Relaxed structures: Pnma LaGaO3(100) on F-43m AlAs(110)

1 cell of LaGaO3(100) on 2 of AlAs(110), with [001] along [001]; the film is strained by +3.1% and +2.9% in the plane and −2.1% along its normal. The learned potential PET-MAD placed the film on the substrate, for up to three pairs of terminations. DFT then relaxed up to 6 Å on each side of the interface, with the rest of the substrate held and the rest of the film rigid, and the same atoms of each slab alone.

The strained slab of Pnma LaGaO3(100) alone (14 Ga, 14 La and 42 O atoms), relaxed in r2SCAN+rVV10:
70
Lattice="0 5.6672 0 -8.0146 0 0 0 0 32" pbc="T T F"
O -7.909 1.439 6.999
O -4.12 1.443 7
La -2.008 2.348 7.816
O -6.013 4.979 7.95
La -6.016 2.498 7.997
Ga -7.923 5.54 8.034
Ga -4.106 5.542 8.036
O -2.01 0 8.097
O -3.765 3.802 8.948
O -0.247 3.804 8.944
O -7.722 0.936 9.605
O -4.308 0.935 9.608
La -2.006 5.334 10.5
O -2.006 2.214 10.581
Ga -8.005 2.564 10.621
Ga -4.02 2.568 10.615
O -6.011 2.947 10.595
La -6.016 5.375 10.781
O -3.728 4.141 11.781
O -0.288 4.139 11.774
O -7.752 1.343 12.187
O -4.261 1.34 12.19
La -2.008 2.568 13.227
O -6.024 4.984 13.275
Ga -8.012 5.376 13.322
Ga -4.006 5.377 13.321
O -1.989 0.097 13.366
La -6.005 2.518 13.416
O -3.713 3.803 14.509
O -0.297 3.79 14.511
O -7.721 0.971 14.82
O -4.308 0.956 14.819
La -1.996 5.35 15.917
Ga -4.005 2.542 16.009
Ga 0.001 2.543 16.01
O -5.997 2.931 15.964
O -2.017 2.151 16.052
La -6.016 5.404 16.105
O -3.703 4.127 17.202
O -0.293 4.112 17.2
O -7.712 1.292 17.506
O -4.3 1.28 17.509
La -2.008 2.568 18.605
O -1.989 0.097 18.743
O -6.024 4.984 18.653
Ga -8.012 5.376 18.7
Ga -4.006 5.377 18.699
La -6.005 2.518 18.794
O -3.713 3.803 19.887
O -0.297 3.79 19.889
O -7.716 0.986 20.223
O -4.299 0.989 20.218
La -1.999 5.385 21.243
O -2.007 2.149 21.427
Ga -3.991 2.545 21.424
Ga -0.015 2.543 21.42
O -6.007 2.908 21.44
La -6.011 5.466 21.543
O -3.686 4.167 22.449
O -0.315 4.164 22.45
O -7.758 1.311 23.066
O -4.263 1.308 23.071
O -6.016 5.112 23.922
La -2.002 2.638 24.039
Ga -3.897 5.248 24.003
Ga -0.104 5.245 24.004
O -2.001 0.164 24.101
La -6.011 2.794 24.22
O -3.899 3.683 25.052
O -0.108 3.678 25.055

The interface (18 Al, 18 As, 14 Ga, 14 La and 42 O atoms), relaxed in r2SCAN+rVV10:
106
Lattice="0 5.6672 0 -8.0146 0 0 0 0 50.4" pbc="T T F"
As -6.015 4.08 7.113
As -2.008 4.08 7.113
Al -4.011 5.238 7.792
Al -0.003 5.238 7.792
Al -6.01 2.849 9.235
Al -2.003 2.849 9.235
As -4.008 1.425 9.348
As -0.001 1.425 9.348
As -6.01 4.222 11.312
As -2.003 4.222 11.312
Al -8.013 5.653 11.351
Al -4.006 5.653 11.351
As -4.007 1.417 13.334
As 0 1.417 13.334
Al -6.011 2.834 13.334
Al -2.004 2.834 13.334
Al -4.007 0 15.338
Al 0 0 15.338
As -6.011 4.25 15.338
As -2.004 4.25 15.338
As -4.007 1.417 17.341
As 0 1.417 17.341
Al -6.011 2.834 17.341
Al -2.004 2.834 17.341
As -2.003 4.248 19.339
As -6.011 4.253 19.335
Al -4.005 5.667 19.349
Al -0.002 5.666 19.349
Al -6.01 2.817 21.318
Al -2.003 2.83 21.336
As -4.003 1.419 21.359
As -0.003 1.419 21.358
As -6.01 4.117 23.345
Al -7.974 5.606 23.303
Al -4.046 5.605 23.304
As -2.003 4.158 23.364
O -7.906 0.608 24.972
O -4.114 0.607 24.973
La -2.001 5.136 26.112
Ga -7.955 2.057 26.167
Ga -4.065 2.057 26.168
La -6.01 4.963 26.195
O -2.003 1.857 26.361
O -6.01 2.418 26.359
O -3.82 3.767 27.087
O -0.183 3.767 27.086
O -7.794 0.825 27.67
O -4.228 0.827 27.673
La -2.002 2.064 28.723
O -6.007 4.537 28.793
Ga -7.995 4.895 28.786
Ga -4.024 4.894 28.782
O -2.004 5.206 28.825
La -6.013 2.057 28.881
O -3.744 3.295 29.924
O -0.265 3.297 29.919
O -7.752 0.459 30.314
O -4.256 0.461 30.318
O -6.023 2.459 31.421
La -2.007 4.874 31.373
O -1.988 1.678 31.511
Ga -8.011 2.067 31.468
Ga -4.005 2.066 31.467
La -6.003 4.924 31.562
O -3.712 3.64 32.655
O -0.296 3.653 32.657
O -7.72 0.805 32.966
O -4.307 0.819 32.965
La -1.995 2.093 34.063
O -5.995 4.512 34.11
Ga -8.012 4.9 34.156
Ga -4.004 4.9 34.155
O -2.016 5.292 34.198
La -6.015 2.039 34.251
O -3.701 3.316 35.348
O -0.291 3.331 35.346
O -7.71 0.483 35.652
O -4.298 0.496 35.655
Ga -8.011 2.067 36.846
Ga -4.005 2.066 36.845
O -6.023 2.459 36.799
La -2.007 4.874 36.751
O -1.988 1.678 36.889
La -6.003 4.924 36.94
O -3.712 3.64 38.033
O -0.296 3.653 38.035
O -7.682 0.751 38.239
O -4.378 0.805 38.401
La -1.878 2.133 39.502
Ga -4.006 4.856 39.483
Ga -0.044 4.955 39.528
O -5.975 4.555 39.628
O -2.131 5.384 39.575
La -6.026 2.02 39.702
O -3.744 3.282 40.633
O -7.81 0.778 40.716
O -0.409 3.656 40.839
O -4.315 0.596 41.52
La -2.075 4.856 42.185
O -1.919 1.808 42.273
Ga -3.812 2.233 42.253
La -6.107 4.696 42.322
Ga -0.048 1.573 42.4
O -6.429 2.419 42.377
O -3.951 3.751 43.252
O -0.034 5.59 43.293

The strained slab of Pnma LaGaO3(100) alone (14 Ga, 14 La and 42 O atoms), relaxed in r2SCAN+rVV10:
70
Lattice="0 5.6672 0 -8.0146 0 0 0 0 32" pbc="T T F"
O -7.904 0.332 6.93
O -4.117 0.323 6.933
La -2.001 5.086 7.748
O -6.005 2.456 7.884
La -6.009 4.934 7.93
O -2.009 1.769 8.028
Ga -7.915 1.895 7.967
Ga -4.099 1.891 7.97
O -3.759 3.633 8.882
O -0.241 3.631 8.871
O -7.721 0.828 9.536
O -4.302 0.828 9.541
La -2.002 2.089 10.433
O -6.008 4.479 10.524
Ga -4.015 4.857 10.546
O -2.001 5.213 10.512
Ga -8.001 4.861 10.552
La -6.011 2.049 10.713
O -3.726 3.281 11.712
O -0.283 3.283 11.705
O -7.745 0.409 12.116
O -4.26 0.41 12.119
O -6.022 2.427 13.205
La -2.006 4.843 13.157
O -1.986 1.646 13.295
Ga -8.01 2.035 13.252
Ga -4.004 2.034 13.251
La -6.002 4.893 13.346
O -3.711 3.608 14.438
O -0.295 3.621 14.441
O -4.305 0.788 14.749
O -7.718 0.773 14.75
La -1.994 2.062 15.847
O -5.994 4.48 15.894
Ga -8.011 4.868 15.94
Ga -4.003 4.869 15.939
La -6.013 2.007 16.035
O -2.014 5.26 15.982
O -3.7 3.284 17.132
O -0.29 3.299 17.13
O -7.709 0.452 17.436
O -4.297 0.464 17.439
La -2.006 4.843 18.535
Ga -8.01 2.035 18.629
Ga -4.004 2.034 18.629
O -6.022 2.427 18.582
O -1.986 1.646 18.673
La -6.002 4.893 18.724
O -3.711 3.608 19.816
O -0.295 3.621 19.819
O -7.681 0.719 20.023
O -4.377 0.773 20.185
La -1.877 2.101 21.286
Ga -4.005 4.825 21.267
Ga -0.043 4.924 21.311
O -5.974 4.523 21.412
O -2.13 5.353 21.359
La -6.025 1.988 21.486
O -3.742 3.251 22.417
O -7.809 0.747 22.5
O -0.407 3.624 22.622
O -4.314 0.564 23.304
Ga -3.811 2.202 24.037
La -2.074 4.824 23.969
O -1.918 1.776 24.057
La -6.106 4.664 24.106
Ga -0.047 1.542 24.183
O -6.428 2.387 24.16
O -3.95 3.719 25.036
O -0.032 5.558 25.076
